Relaxed structures: Pm-3m KMgF3(100) on P63/mmc WS2(0001)

5 cells of KMgF3(100) on 9 of WS2(0001), with [011] along [1-100]; the film is strained by +2.1% and −1.8% in the plane and +0.1% along its normal. The learned potential PET-MAD placed the film on the substrate, for up to three pairs of terminations. DFT then relaxed up to 6 Å on each side of the interface, with the rest of the substrate held and the rest of the film rigid, and the same atoms of each slab alone.

The interface (75 F, 25 K, 25 Mg, 72 S and 36 W atoms), relaxed in r2SCAN+rVV10:
233
Lattice="0 5.4861 0 -14.2533 -2.7431 0 0 0 56" pbc="T T F"
S -12.668 -1.83 6.844
S -11.085 0.913 6.844
S -7.917 0.913 6.844
S -4.75 0.913 6.844
S -1.583 0.913 6.844
S -9.501 3.656 6.844
S -6.334 3.656 6.844
S -3.166 3.656 6.844
S 0.001 3.656 6.844
W -11.086 -0.916 8.406
W -7.919 -0.916 8.406
W -12.67 1.827 8.406
W -9.503 1.827 8.406
W -6.335 1.827 8.406
W -3.168 1.827 8.406
W -0.001 1.827 8.406
W -4.752 4.57 8.406
W -1.584 4.57 8.406
S -12.669 -1.829 9.968
S -9.502 -1.829 9.968
S -11.086 0.914 9.968
S -7.918 0.914 9.968
S -4.751 0.914 9.968
S -1.584 0.914 9.968
S -6.335 3.657 9.968
S -3.167 3.657 9.968
S 0 3.657 9.968
S -11.086 -0.914 13.021
S -7.919 -0.914 13.021
S -4.751 -0.914 13.021
S -12.67 1.829 13.021
S -9.502 1.829 13.021
S -6.335 1.829 13.021
S -3.167 1.829 13.021
S 0 1.829 13.021
S -1.584 4.572 13.021
W -12.67 -1.829 14.583
W -9.502 -1.829 14.583
W -11.086 0.914 14.583
W -7.919 0.914 14.583
W -4.751 0.914 14.583
W -1.584 0.914 14.583
W -6.335 3.657 14.583
W -3.167 3.657 14.583
W 0 3.657 14.583
S -11.086 -0.914 16.145
S -7.919 -0.914 16.145
S -4.751 -0.914 16.145
S -12.67 1.829 16.145
S -9.502 1.829 16.145
S -6.335 1.829 16.145
S -3.167 1.829 16.145
S 0 1.829 16.145
S -1.584 4.572 16.145
S -12.67 -1.829 19.231
S -9.502 -1.829 19.231
S -11.086 0.914 19.231
S -7.919 0.914 19.231
S -4.751 0.914 19.231
S -1.584 0.914 19.231
S -6.335 3.657 19.231
S -3.167 3.657 19.231
S 0 3.657 19.231
W -11.086 -0.914 20.792
W -7.919 -0.914 20.792
W -4.751 -0.914 20.792
W -12.67 1.829 20.792
W -9.502 1.829 20.792
W -6.335 1.829 20.792
W -3.167 1.829 20.792
W 0 1.829 20.792
W -1.584 4.572 20.792
S -12.67 -1.829 22.354
S -9.502 -1.829 22.354
S -11.086 0.914 22.354
S -7.919 0.914 22.354
S -4.751 0.914 22.354
S -1.584 0.914 22.354
S -6.335 3.657 22.354
S -3.167 3.657 22.354
S 0 3.657 22.354
S -12.665 -0.006 25.438
S -6.335 -0.006 25.438
S -11.08 2.737 25.446
S -7.916 2.738 25.449
S -4.744 2.736 25.439
S 0 5.479 25.443
S -9.499 -0.001 25.454
S -3.164 -0.004 25.451
S -1.58 2.741 25.453
W -14.241 -0.92 27.003
W -11.09 -0.919 27.006
W -7.91 -0.918 27.009
W -12.668 1.82 27.001
W -9.499 1.826 27.016
W -6.325 1.82 27.001
W -3.167 1.825 27.011
W -4.756 4.564 27.001
W -1.579 4.569 27.014
S -12.665 -0.004 28.574
S -9.503 -0.009 28.569
S -6.334 -0.003 28.571
S -3.18 -0.005 28.566
S -14.248 2.742 28.565
S -11.091 2.741 28.565
S -7.9 2.74 28.566
S -4.745 2.741 28.568
S -1.569 2.736 28.568
F -13.941 -1.39 31.344
F -13.944 1.346 31.333
F -11.102 1.344 31.344
F -5.396 1.349 31.325
F -5.4 4.094 31.329
F -11.102 -1.391 31.358
F -8.246 -1.392 31.366
Mg -9.671 -0.023 31.434
Mg -3.966 -0.023 31.435
F -8.243 1.344 31.357
F -2.543 1.348 31.367
Mg -12.52 2.719 31.449
Mg -6.826 2.72 31.441
Mg -1.122 2.72 31.433
F -2.548 4.088 31.363
K -12.523 -0.025 33.326
K -6.821 -0.025 33.323
K -1.12 -0.024 33.324
K -9.671 2.719 33.327
K -3.97 2.719 33.323
F -9.676 -0.02 33.377
F -3.984 -0.024 33.375
F -12.527 2.715 33.381
F -6.81 2.716 33.377
F -1.109 2.721 33.375
F -13.947 -1.396 35.346
F -11.097 -1.398 35.344
F -8.246 -1.397 35.341
F -13.949 1.348 35.348
F -11.098 1.346 35.346
F -8.246 1.347 35.343
F -5.395 1.347 35.348
F -2.544 1.346 35.34
F -5.396 4.09 35.347
F -2.546 4.089 35.34
Mg -9.672 -0.025 35.356
Mg -3.972 -0.025 35.356
Mg -12.523 2.718 35.36
Mg -6.82 2.718 35.358
Mg -1.119 2.718 35.356
K -12.522 -0.025 37.335
F -9.672 -0.025 37.335
K -6.821 -0.025 37.335
F -3.97 -0.025 37.335
K -1.12 -0.025 37.335
F -12.522 2.718 37.335
K -9.672 2.718 37.335
F -6.821 2.718 37.335
K -3.97 2.718 37.335
F -1.12 2.718 37.335
F -13.948 -1.397 39.312
F -11.097 -1.397 39.312
F -8.246 -1.397 39.312
Mg -9.672 -0.025 39.312
Mg -3.97 -0.025 39.312
F -13.948 1.346 39.312
F -11.097 1.346 39.312
F -8.246 1.346 39.312
F -5.396 1.346 39.312
F -2.545 1.346 39.312
Mg -12.522 2.718 39.312
Mg -6.821 2.718 39.312
Mg -1.12 2.718 39.312
F -5.396 4.09 39.312
F -2.545 4.09 39.312
K -12.522 -0.025 41.29
F -9.672 -0.025 41.29
K -6.821 -0.025 41.29
F -3.97 -0.025 41.29
K -1.12 -0.025 41.29
F -12.522 2.718 41.29
K -9.672 2.718 41.29
F -6.821 2.718 41.29
K -3.97 2.718 41.29
F -1.12 2.718 41.29
F -13.948 -1.397 43.268
F -11.097 -1.397 43.268
F -8.246 -1.397 43.268
Mg -9.672 -0.025 43.268
Mg -3.97 -0.025 43.268
F -13.948 1.346 43.268
F -11.097 1.346 43.268
F -8.246 1.346 43.268
F -5.396 1.346 43.268
F -2.545 1.346 43.268
Mg -12.522 2.718 43.268
Mg -6.821 2.718 43.268
Mg -1.12 2.718 43.268
F -5.396 4.09 43.268
F -2.545 4.09 43.268
K -12.525 -0.026 45.241
K -6.824 -0.026 45.241
K -1.123 -0.026 45.241
K -9.675 2.717 45.241
K -3.973 2.717 45.241
F -9.673 -0.024 45.252
F -3.971 -0.024 45.252
F -12.523 2.719 45.252
F -6.822 2.719 45.252
F -1.121 2.719 45.252
F -13.948 -1.394 47.229
F -11.097 -1.397 47.226
F -8.247 -1.394 47.229
Mg -9.674 -0.024 47.244
Mg -3.972 -0.024 47.244
F -13.948 1.347 47.226
F -11.097 1.349 47.229
F -8.247 1.347 47.226
F -5.396 1.349 47.229
F -2.545 1.347 47.226
Mg -12.524 2.719 47.244
Mg -6.823 2.719 47.244
Mg -1.122 2.719 47.244
F -5.396 4.09 47.226
F -2.545 4.092 47.229
K -12.522 -0.022 49.146
K -6.82 -0.022 49.146
K -1.119 -0.022 49.146
K -9.671 2.721 49.146
K -3.97 2.721 49.146
F -9.674 -0.022 49.222
F -3.973 -0.022 49.222
F -12.525 2.721 49.222
F -6.823 2.721 49.222
F -1.122 2.721 49.222

The strained slab of Pm-3m KMgF3(100) alone (75 F, 25 K and 25 Mg atoms), relaxed in r2SCAN+rVV10:
125
Lattice="0 5.4861 0 -14.2533 -2.7431 0 0 0 32" pbc="T T F"
F -13.948 -1.402 7.051
F -11.097 -1.4 7.053
F -8.246 -1.403 7.052
F -13.947 1.342 7.054
F -11.097 1.341 7.052
F -8.247 1.342 7.053
F -5.395 1.34 7.051
F -2.545 1.342 7.054
F -5.395 4.085 7.054
F -2.546 4.083 7.051
Mg -9.671 -0.03 7.165
Mg -3.969 -0.03 7.165
Mg -12.521 2.714 7.165
Mg -6.82 2.713 7.164
Mg -1.118 2.712 7.165
K -12.517 -0.027 9.047
K -6.82 -0.032 9.044
K -1.116 -0.03 9.044
K -9.669 2.713 9.043
K -3.969 2.713 9.043
F -9.672 -0.031 9.103
F -3.971 -0.031 9.103
F -12.523 2.713 9.103
F -6.821 2.712 9.102
F -1.119 2.712 9.103
F -13.946 -1.403 11.075
F -11.096 -1.404 11.076
F -8.246 -1.405 11.074
Mg -9.67 -0.032 11.084
Mg -3.969 -0.032 11.084
F -13.948 1.341 11.076
F -11.097 1.339 11.075
F -8.245 1.339 11.076
F -5.394 1.34 11.074
F -2.542 1.337 11.076
Mg -12.521 2.712 11.084
Mg -6.819 2.711 11.083
Mg -1.118 2.711 11.084
F -5.397 4.085 11.075
F -2.546 4.08 11.075
K -12.521 -0.032 13.062
F -9.671 -0.032 13.062
K -6.82 -0.032 13.062
F -3.969 -0.032 13.062
K -1.119 -0.032 13.062
F -12.521 2.711 13.062
K -9.671 2.711 13.062
F -6.82 2.711 13.062
K -3.969 2.711 13.062
F -1.119 2.711 13.062
F -13.947 -1.403 15.04
F -11.096 -1.403 15.04
F -8.245 -1.403 15.04
Mg -9.671 -0.032 15.04
Mg -3.969 -0.032 15.04
F -13.947 1.34 15.04
F -11.096 1.34 15.04
F -8.245 1.34 15.04
F -5.395 1.34 15.04
F -2.544 1.34 15.04
Mg -12.521 2.711 15.04
Mg -6.82 2.711 15.04
Mg -1.119 2.711 15.04
F -5.395 4.083 15.04
F -2.544 4.083 15.04
K -12.521 -0.032 17.018
F -9.671 -0.032 17.018
K -6.82 -0.032 17.018
F -3.969 -0.032 17.018
K -1.119 -0.032 17.018
F -12.521 2.711 17.018
K -9.671 2.711 17.018
F -6.82 2.711 17.018
K -3.969 2.711 17.018
F -1.119 2.711 17.018
F -13.947 -1.403 18.995
F -11.096 -1.403 18.995
F -8.245 -1.403 18.995
Mg -9.671 -0.032 18.995
Mg -3.969 -0.032 18.995
F -13.947 1.34 18.995
F -11.096 1.34 18.995
F -8.245 1.34 18.995
F -5.395 1.34 18.995
F -2.544 1.34 18.995
Mg -12.521 2.711 18.995
Mg -6.82 2.711 18.995
Mg -1.119 2.711 18.995
F -5.395 4.083 18.995
F -2.544 4.083 18.995
K -12.524 -0.033 20.968
F -9.671 -0.031 20.98
K -6.823 -0.033 20.968
F -3.97 -0.031 20.98
K -1.121 -0.033 20.968
F -12.522 2.712 20.98
K -9.674 2.71 20.968
F -6.821 2.712 20.98
K -3.972 2.71 20.968
F -1.119 2.712 20.98
F -13.947 -1.401 22.956
F -11.096 -1.403 22.954
F -8.246 -1.401 22.956
Mg -9.673 -0.031 22.972
Mg -3.971 -0.031 22.972
F -13.947 1.34 22.954
F -11.096 1.342 22.956
F -8.246 1.34 22.954
F -5.395 1.342 22.956
F -2.544 1.34 22.954
Mg -12.523 2.712 22.972
Mg -6.822 2.712 22.972
Mg -1.121 2.712 22.972
F -5.395 4.083 22.954
F -2.544 4.085 22.956
K -12.521 -0.029 24.874
F -9.673 -0.029 24.949
K -6.819 -0.029 24.874
F -3.971 -0.029 24.949
K -1.118 -0.029 24.874
F -12.523 2.714 24.949
K -9.67 2.714 24.874
F -6.822 2.714 24.949
K -3.969 2.714 24.874
F -1.121 2.714 24.949

The interface (75 F, 25 K, 25 Mg, 72 S and 36 W atoms), relaxed in r2SCAN+rVV10:
233
Lattice="0 5.4861 0 -14.2533 -2.7431 0 0 0 56" pbc="T T F"
S -12.668 -1.83 6.739
S -11.085 0.913 6.739
S -7.917 0.913 6.739
S -4.75 0.913 6.739
S -1.583 0.913 6.739
S -9.501 3.656 6.739
S -6.334 3.656 6.739
S -3.166 3.656 6.739
S 0.001 3.656 6.739
W -11.086 -0.916 8.3
W -7.919 -0.916 8.3
W -12.67 1.827 8.3
W -9.503 1.827 8.3
W -6.335 1.827 8.3
W -3.168 1.827 8.3
W -0.001 1.827 8.3
W -4.752 4.57 8.3
W -1.584 4.57 8.3
S -12.669 -1.829 9.863
S -9.502 -1.829 9.863
S -11.086 0.914 9.863
S -7.918 0.914 9.863
S -4.751 0.914 9.863
S -1.584 0.914 9.863
S -6.335 3.657 9.863
S -3.167 3.657 9.863
S 0 3.657 9.863
S -11.086 -0.914 12.915
S -7.919 -0.914 12.915
S -4.751 -0.914 12.915
S -12.67 1.829 12.915
S -9.502 1.829 12.915
S -6.335 1.829 12.915
S -3.167 1.829 12.915
S 0 1.829 12.915
S -1.584 4.572 12.915
W -12.67 -1.829 14.477
W -9.502 -1.829 14.477
W -11.086 0.914 14.477
W -7.919 0.914 14.477
W -4.751 0.914 14.477
W -1.584 0.914 14.477
W -6.335 3.657 14.477
W -3.167 3.657 14.477
W 0 3.657 14.477
S -11.086 -0.914 16.039
S -7.919 -0.914 16.039
S -4.751 -0.914 16.039
S -12.67 1.829 16.039
S -9.502 1.829 16.039
S -6.335 1.829 16.039
S -3.167 1.829 16.039
S 0 1.829 16.039
S -1.584 4.572 16.039
S -12.67 -1.829 19.125
S -9.502 -1.829 19.125
S -11.086 0.914 19.125
S -7.919 0.914 19.125
S -4.751 0.914 19.125
S -1.584 0.914 19.125
S -6.335 3.657 19.125
S -3.167 3.657 19.125
S 0 3.657 19.125
W -11.086 -0.914 20.687
W -7.919 -0.914 20.687
W -4.751 -0.914 20.687
W -12.67 1.829 20.687
W -9.502 1.829 20.687
W -6.335 1.829 20.687
W -3.167 1.829 20.687
W 0 1.829 20.687
W -1.584 4.572 20.687
S -12.67 -1.829 22.249
S -9.502 -1.829 22.249
S -11.086 0.914 22.249
S -7.919 0.914 22.249
S -4.751 0.914 22.249
S -1.584 0.914 22.249
S -6.335 3.657 22.249
S -3.167 3.657 22.249
S 0 3.657 22.249
S -11.086 -0.922 25.335
S -7.918 -0.921 25.337
S -12.667 1.821 25.335
S -9.5 1.822 25.336
S -6.333 1.822 25.336
S -3.167 1.822 25.336
S 0 1.822 25.336
S -4.75 4.564 25.335
S -1.582 4.565 25.336
W -12.669 -1.837 26.899
W -14.25 0.907 26.899
W -11.084 0.906 26.899
W -7.916 0.908 26.899
W -4.75 0.907 26.899
W -1.584 0.908 26.899
W -6.333 3.649 26.899
W -3.166 3.649 26.899
W -9.503 3.65 26.899
S -11.09 -0.919 28.462
S -7.918 -0.924 28.459
S -12.662 1.823 28.462
S -9.502 1.82 28.464
S -6.329 1.821 28.466
S -3.171 1.822 28.465
S 0.001 1.82 28.463
S -4.749 4.568 28.46
S -1.581 4.562 28.459
F -13.352 -2.301 31.393
F -10.501 0.444 31.394
F -4.799 0.45 31.395
F -7.651 3.175 31.392
F -1.951 3.176 31.392
K -13.352 0.438 31.493
K -7.651 0.453 31.491
K -1.951 0.451 31.491
K -10.5 3.179 31.494
K -4.799 3.171 31.495
Mg -13.352 -2.303 33.366
F -11.926 -0.933 33.39
F -9.075 -0.931 33.388
F -6.225 -0.932 33.386
Mg -10.501 0.44 33.367
Mg -4.8 0.439 33.367
F -11.928 1.81 33.391
F -9.077 1.812 33.393
F -6.226 1.811 33.395
F -3.374 1.811 33.395
F -0.524 1.812 33.392
Mg -7.651 3.184 33.366
Mg -1.949 3.184 33.366
F -3.375 4.554 33.388
F -0.525 4.555 33.388
F -13.352 -2.304 35.36
K -13.352 0.439 35.373
F -10.501 0.439 35.361
K -7.651 0.44 35.373
F -4.8 0.437 35.361
K -1.949 0.44 35.374
K -10.501 3.182 35.373
F -7.651 3.184 35.36
K -4.8 3.182 35.374
F -1.949 3.184 35.361
Mg -13.352 -2.304 37.347
F -11.927 -0.932 37.347
F -9.076 -0.932 37.347
F -6.226 -0.932 37.347
Mg -10.502 0.439 37.347
Mg -4.8 0.439 37.347
F -11.927 1.811 37.347
F -9.076 1.811 37.347
F -6.226 1.811 37.347
F -3.375 1.811 37.347
F -0.524 1.811 37.347
Mg -7.651 3.182 37.347
Mg -1.95 3.183 37.347
F -3.375 4.554 37.347
F -0.524 4.554 37.347
F -13.352 -2.304 39.324
K -13.352 0.439 39.324
F -10.502 0.439 39.324
K -7.651 0.439 39.324
F -4.8 0.439 39.324
K -1.95 0.439 39.324
K -10.502 3.183 39.324
F -7.651 3.182 39.324
K -4.8 3.183 39.324
F -1.95 3.183 39.324
Mg -13.352 -2.304 41.302
F -11.927 -0.932 41.302
F -9.076 -0.932 41.302
F -6.226 -0.932 41.302
Mg -10.502 0.439 41.302
Mg -4.8 0.439 41.302
F -11.927 1.811 41.302
F -9.076 1.811 41.302
F -6.226 1.811 41.302
F -3.375 1.811 41.302
F -0.524 1.811 41.302
Mg -7.651 3.182 41.302
Mg -1.95 3.183 41.302
F -3.375 4.554 41.302
F -0.524 4.554 41.302
F -13.352 -2.304 43.279
K -13.352 0.439 43.279
F -10.502 0.439 43.279
K -7.651 0.439 43.279
F -4.8 0.439 43.279
K -1.95 0.439 43.279
K -10.502 3.183 43.279
F -7.651 3.182 43.279
K -4.8 3.183 43.279
F -1.95 3.183 43.279
Mg -13.352 -2.303 45.258
F -11.929 -0.932 45.266
F -9.077 -0.933 45.267
F -6.227 -0.932 45.266
Mg -10.501 0.44 45.258
Mg -4.8 0.44 45.258
F -11.928 1.81 45.267
F -9.078 1.811 45.266
F -6.227 1.81 45.267
F -3.377 1.811 45.266
F -0.525 1.81 45.267
Mg -7.65 3.183 45.258
Mg -1.949 3.183 45.258
F -3.376 4.553 45.267
F -0.526 4.554 45.266
F -13.354 -2.302 47.239
F -10.503 0.441 47.239
F -4.802 0.441 47.239
F -7.652 3.184 47.239
F -1.951 3.184 47.239
K -13.354 0.441 47.296
K -7.653 0.441 47.296
K -1.952 0.441 47.296
K -10.504 3.184 47.296
K -4.802 3.184 47.296
Mg -13.354 -2.302 49.176
Mg -10.503 0.441 49.176
Mg -4.802 0.441 49.176
Mg -7.652 3.184 49.176
Mg -1.951 3.184 49.176
F -11.93 -0.931 49.285
F -9.078 -0.93 49.289
F -6.229 -0.931 49.285
F -11.929 1.813 49.289
F -9.079 1.812 49.285
F -6.228 1.813 49.289
F -3.378 1.812 49.285
F -0.526 1.813 49.289
F -3.377 4.556 49.289
F -0.527 4.555 49.285

The strained slab of Pm-3m KMgF3(100) alone (75 F, 25 K and 25 Mg atoms), relaxed in r2SCAN+rVV10:
125
Lattice="0 5.4861 0 -14.2533 -2.7431 0 0 0 32" pbc="T T F"
F -13.354 -2.31 7.054
K -13.354 0.436 7.129
F -10.502 0.435 7.054
K -7.655 0.436 7.13
F -4.802 0.434 7.053
K -1.949 0.435 7.131
K -10.5 3.178 7.132
F -7.653 3.177 7.054
K -4.801 3.179 7.129
F -1.95 3.177 7.053
Mg -13.353 -2.309 9.024
F -11.927 -0.939 9.048
F -9.077 -0.938 9.048
F -6.226 -0.938 9.048
Mg -10.503 0.434 9.025
Mg -4.801 0.434 9.024
F -11.929 1.804 9.048
F -9.078 1.806 9.049
F -6.227 1.804 9.047
F -3.376 1.805 9.048
F -0.525 1.805 9.048
Mg -7.652 3.177 9.024
Mg -1.951 3.177 9.024
F -3.376 4.548 9.047
F -0.525 4.549 9.049
F -13.353 -2.309 11.021
K -13.351 0.434 11.032
F -10.502 0.433 11.021
K -7.649 0.433 11.031
F -4.801 0.433 11.021
K -1.948 0.434 11.033
K -10.5 3.177 11.034
F -7.652 3.177 11.021
K -4.8 3.177 11.031
F -1.951 3.177 11.021
Mg -13.352 -2.31 13.006
F -11.927 -0.939 13.006
F -9.076 -0.939 13.006
F -6.226 -0.939 13.006
Mg -10.502 0.433 13.006
Mg -4.8 0.433 13.006
F -11.927 1.804 13.006
F -9.076 1.804 13.006
F -6.226 1.804 13.006
F -3.375 1.804 13.006
F -0.524 1.804 13.006
Mg -7.651 3.176 13.006
Mg -1.95 3.176 13.006
F -3.375 4.548 13.006
F -0.524 4.548 13.006
F -13.352 -2.31 14.984
K -13.352 0.433 14.984
F -10.502 0.433 14.984
K -7.651 0.433 14.984
F -4.8 0.433 14.984
K -1.95 0.433 14.984
K -10.502 3.176 14.984
F -7.651 3.176 14.984
K -4.8 3.176 14.984
F -1.95 3.176 14.984
Mg -13.352 -2.31 16.961
F -11.927 -0.939 16.961
F -9.076 -0.939 16.961
F -6.226 -0.939 16.961
Mg -10.502 0.433 16.961
Mg -4.8 0.433 16.961
F -11.927 1.804 16.961
F -9.076 1.804 16.961
F -6.226 1.804 16.961
F -3.375 1.804 16.961
F -0.524 1.804 16.961
Mg -7.651 3.176 16.961
Mg -1.95 3.176 16.961
F -3.375 4.548 16.961
F -0.524 4.548 16.961
F -13.352 -2.31 18.939
K -13.352 0.433 18.939
F -10.502 0.433 18.939
K -7.651 0.433 18.939
F -4.8 0.433 18.939
K -1.95 0.433 18.939
K -10.502 3.176 18.939
F -7.651 3.176 18.939
K -4.8 3.176 18.939
F -1.95 3.176 18.939
Mg -13.352 -2.309 20.917
F -11.929 -0.938 20.925
F -9.077 -0.939 20.926
F -6.227 -0.938 20.925
Mg -10.501 0.434 20.917
Mg -4.8 0.434 20.917
F -11.928 1.804 20.926
F -9.078 1.805 20.925
F -6.227 1.804 20.926
F -3.377 1.805 20.925
F -0.525 1.804 20.926
Mg -7.65 3.177 20.917
Mg -1.949 3.177 20.917
F -3.376 4.547 20.926
F -0.526 4.548 20.925
F -13.354 -2.309 22.898
F -10.503 0.434 22.898
F -4.802 0.434 22.898
F -7.652 3.177 22.898
F -1.951 3.177 22.898
K -13.354 0.435 22.956
K -7.653 0.435 22.956
K -1.952 0.435 22.956
K -10.504 3.178 22.956
K -4.802 3.178 22.956
Mg -13.354 -2.308 24.835
Mg -10.503 0.435 24.835
Mg -4.802 0.435 24.835
Mg -7.652 3.178 24.835
Mg -1.951 3.178 24.835
F -11.93 -0.938 24.945
F -9.078 -0.937 24.949
F -6.229 -0.938 24.945
F -11.929 1.806 24.949
F -9.079 1.806 24.945
F -6.228 1.806 24.949
F -3.378 1.806 24.945
F -0.526 1.806 24.949
F -3.377 4.55 24.949
F -0.527 4.548 24.945
